Relaxed structures from a DFT study of these cases:
- bulk polar (Pca21) Hf0.5Zr0.5O2; ordered alloy, stress-free
- bulk hcp Ru; stress-free
- a shorted capacitor of polar (Pca21) Hf0.5Zr0.5O2 (111) between Ru(0001) electrodes; 6 cation planes thick, ordered alloy, hcp Ru strained to fit the film, abrupt single-domain model

They can include metastable forms, forms that only their symmetry keeps from distorting, and reference structures, such as a clean host or a free molecule. Many lattices were held, and may come from another functional. Learned potentials proposed many of the starting structures, and made any amorphous part.

A periodic stack of film and electrode (12 Hf, 52 O, 42 Ru and 12 Zr atoms), relaxed in r2SCAN+rVV10 with its third lattice vector free:
118
Lattice="-3.4862 6.227 0 -7.2698 0 0 1.0515 2.6393 31.586" pbc="T T T"
Hf -8.942 3.23 0.16
O -3.501 2.001 0.475
O -9.032 5.388 0.921
O -6.928 2.95 0.952
O -0.642 0.408 1.697
O -4.577 3.776 1.905
O -6.802 6.228 2.06
O -1.852 3.207 2.256
O -5.465 1.18 2.747
Hf -3.547 2.049 2.754
Zr -7.278 2.101 2.896
Zr -8.665 5.284 3.001
Hf -5.159 5.354 3.087
O -6.923 4.117 3.489
O -1.759 1.211 3.799
O -3.217 5.121 3.866
O -4.102 2.552 4.618
O -8.056 5.865 4.938
O -6.822 2.123 5.051
O -5.341 5.334 5.209
O -1.686 3.312 5.646
Hf -7.008 4.151 5.732
Zr -3.499 4.224 5.843
Zr -1.402 1.178 5.926
Hf -5.157 1.259 6.029
O -3.144 6.236 6.431
O -5.226 3.335 6.748
O -3.213 1.036 6.818
O -7.582 4.656 7.591
O -0.79 1.762 7.871
O -3.033 4.241 7.993
O -5.342 1.228 8.149
O -5.172 5.432 8.59
Hf -3.228 6.273 8.673
Zr -6.988 6.343 8.796
Zr -4.883 3.3 8.876
Hf -1.37 3.379 8.979
O -3.145 2.127 9.382
O -8.72 5.459 9.702
O -6.694 3.15 9.773
O -3.804 6.782 10.536
O -4.279 3.882 10.808
O -6.516 6.348 10.944
O -1.551 3.348 11.095
O -5.168 1.314 11.557
Hf -3.221 2.166 11.61
Zr -6.984 2.231 11.737
Zr -8.375 5.413 11.84
Hf -4.846 5.49 11.934
O -6.63 4.238 12.373
O -1.45 1.366 12.658
O -2.909 5.26 12.717
O -3.816 2.73 13.434
O -7.761 5.987 13.778
O -6.542 2.242 13.882
O -5.054 5.489 14.026
O -1.357 3.493 14.634
Hf -6.705 4.275 14.574
Zr -1.083 1.28 14.763
Hf -4.822 1.412 14.804
Zr -3.255 4.355 14.751
O -2.883 6.309 15.324
O -5.032 3.519 15.547
O -6.36 7.485 15.532
O -7.257 4.798 16.741
O -0.607 1.93 16.933
O -8.445 7.598 16.859
O -2.845 3.838 16.967
Ru -1.13 3.565 18.073
Ru -3.914 2.558 18.207
Ru -5.86 4.472 18.233
Ru -3.26 5.311 18.235
Ru -7.834 6.232 18.19
Ru -5.253 7.046 18.189
Ru -6.348 1.7 18.25
Ru -0.764 2.043 20.28
Ru -5.348 2.943 20.288
Ru -2.704 3.82 20.257
Ru -7.381 4.659 20.288
Ru -4.775 5.607 20.261
Ru -2.159 6.479 20.297
Ru -6.806 7.357 20.282
Ru -3.8 2.642 22.376
Ru -1.183 3.529 22.394
Ru -5.832 4.432 22.408
Ru -3.234 5.299 22.397
Ru -7.868 6.191 22.37
Ru -5.247 7.083 22.411
Ru -9.918 7.974 22.36
Ru -5.366 2.901 24.503
Ru -2.726 3.81 24.508
Ru -7.404 4.703 24.523
Ru -4.777 5.591 24.506
Ru -2.147 6.496 24.518
Ru -6.829 7.36 24.519
Ru -4.184 8.263 24.546
Ru -3.796 2.631 26.598
Ru -5.854 4.412 26.598
Ru -3.227 5.3 26.596
Ru -7.906 6.172 26.649
Ru -5.242 7.068 26.628
Ru -1.196 3.51 26.655
Ru -2.644 7.972 26.68
Ru -5.266 3.004 28.635
Ru -2.743 3.792 28.626
Ru -4.76 5.587 28.588
Ru -6.796 7.333 28.6
Ru -7.387 4.638 28.666
Ru -2.212 6.473 28.71
Ru -4.265 8.222 28.754
O -6.764 7.1 30.563
O -4.565 3.703 30.743
O -0.012 4.265 30.708
O -2.229 6.829 30.814
O -4.404 7.982 31.103
Hf -2.471 8.832 31.444
Zr -4.131 5.827 31.502
Zr -6.284 8.841 31.543

A periodic stack of film and electrode (12 Hf, 52 O, 42 Ru and 12 Zr atoms), relaxed in r2SCAN+rVV10 with its third lattice vector free:
118
Lattice="-3.4862 6.227 0 -7.2698 0 0 1.1567 -1.8526 31.6735" pbc="T T T"
Hf -1.858 3.274 0.059
O -3.536 2.157 0.594
O -7.144 2.624 0.721
O -8.582 5.218 0.704
O -0.464 0.191 1.72
O -4.905 3.621 2.031
O -3.253 0.117 2.094
O -1.923 3.241 2.161
O -5.486 1.14 2.735
Zr -7.273 2.123 2.761
Hf -3.565 2.084 2.757
Zr -8.706 5.299 2.826
Hf -5.165 5.353 3.028
O -7.059 4.131 3.432
O -1.672 1.271 3.754
O -3.22 4.969 3.834
O -4.08 2.475 4.666
O -8.142 5.831 4.916
O -6.818 2.153 5.033
O -5.378 5.337 5.136
O -8.98 3.282 5.726
Hf -7.057 4.166 5.654
Zr -3.514 4.218 5.78
Zr -1.415 1.186 5.855
Hf -5.18 1.242 5.975
O -6.987 0.01 6.413
O -5.234 3.362 6.73
O -3.222 0.976 6.805
O -7.584 4.63 7.582
O -8.103 1.731 7.891
O -3.052 4.251 7.994
O -5.37 1.224 8.113
Hf -7.037 0.044 8.626
O -5.192 5.419 8.617
Zr -3.512 0.109 8.726
Zr -4.907 3.299 8.809
Hf -8.656 3.377 8.919
O -3.186 2.127 9.372
O -8.725 5.47 9.692
O -6.708 3.127 9.772
O -0.333 0.529 10.542
O -4.291 3.895 10.795
O -3.047 0.111 10.942
O -8.841 3.355 11.078
Hf -3.252 2.165 11.547
O -5.191 1.3 11.563
Zr -7.015 2.213 11.668
Zr -8.374 5.409 11.778
Hf -4.854 5.481 11.905
O -6.621 4.234 12.367
O -1.504 1.366 12.651
O -10.177 5.321 12.757
O -3.913 2.796 13.354
O -4.202 -0.21 13.76
O -6.598 2.204 13.847
O -1.55 -0.713 14.111
O -8.632 3.523 14.479
Hf -6.726 4.27 14.508
Zr -1.079 1.308 14.72
Zr -3.248 4.288 14.662
Hf -4.893 1.38 14.752
O -6.552 0.155 15.34
O -2.977 1.65 15.454
O -5.055 3.404 15.484
Ru -5.992 0.431 17.406
Ru -1.251 -0.397 17.543
Ru -3.196 1.395 17.479
Ru -7.93 2.342 17.52
Ru -5.312 3.233 17.509
Ru -7.368 4.935 17.507
Ru -2.636 4.074 17.569
Ru -2.805 -0.11 19.546
Ru -7.446 0.805 19.545
Ru -4.839 1.672 19.499
Ru -5.41 -0.977 19.572
Ru -2.204 2.559 19.574
Ru -6.873 3.48 19.565
Ru -4.237 4.35 19.563
Ru -5.895 0.513 21.643
Ru -3.299 1.386 21.64
Ru -1.258 -0.393 21.659
Ru -7.93 2.277 21.653
Ru -5.311 3.164 21.653
Ru -2.695 4.056 21.658
Ru -7.342 4.948 21.67
Ru -5.43 -0.993 23.775
Ru -2.8 -0.107 23.788
Ru -7.444 0.79 23.767
Ru -4.835 1.671 23.768
Ru -2.216 2.564 23.784
Ru -6.866 3.452 23.787
Ru -4.262 4.341 23.79
Ru -3.882 -1.283 25.89
Ru -1.226 -0.382 25.902
Ru -5.901 0.513 25.882
Ru -3.264 1.442 25.884
Ru -7.986 2.268 25.9
Ru -5.325 3.151 25.903
Ru -2.681 4.02 25.893
Ru -5.437 -1.002 27.942
Ru -2.785 -0.194 27.961
Ru -7.454 0.829 27.976
Ru -4.8 1.682 27.964
Ru -6.804 3.528 28.011
Ru -4.375 4.366 27.997
Ru -2.2 2.55 28.1
O -5.886 0.522 29.173
O -2.756 4.126 29.24
O -3.299 1.271 29.272
O -2.369 -1.55 29.392
O -7.836 2.27 29.36
O -4.339 -0.716 30.976
O -0.506 -0.553 31.027
O -4.969 2.987 31.07
Hf -6.113 -1.588 31.425
O -2.354 2.612 31.377
Zr -2.495 -1.626 31.54
Zr -4.097 1.337 31.595
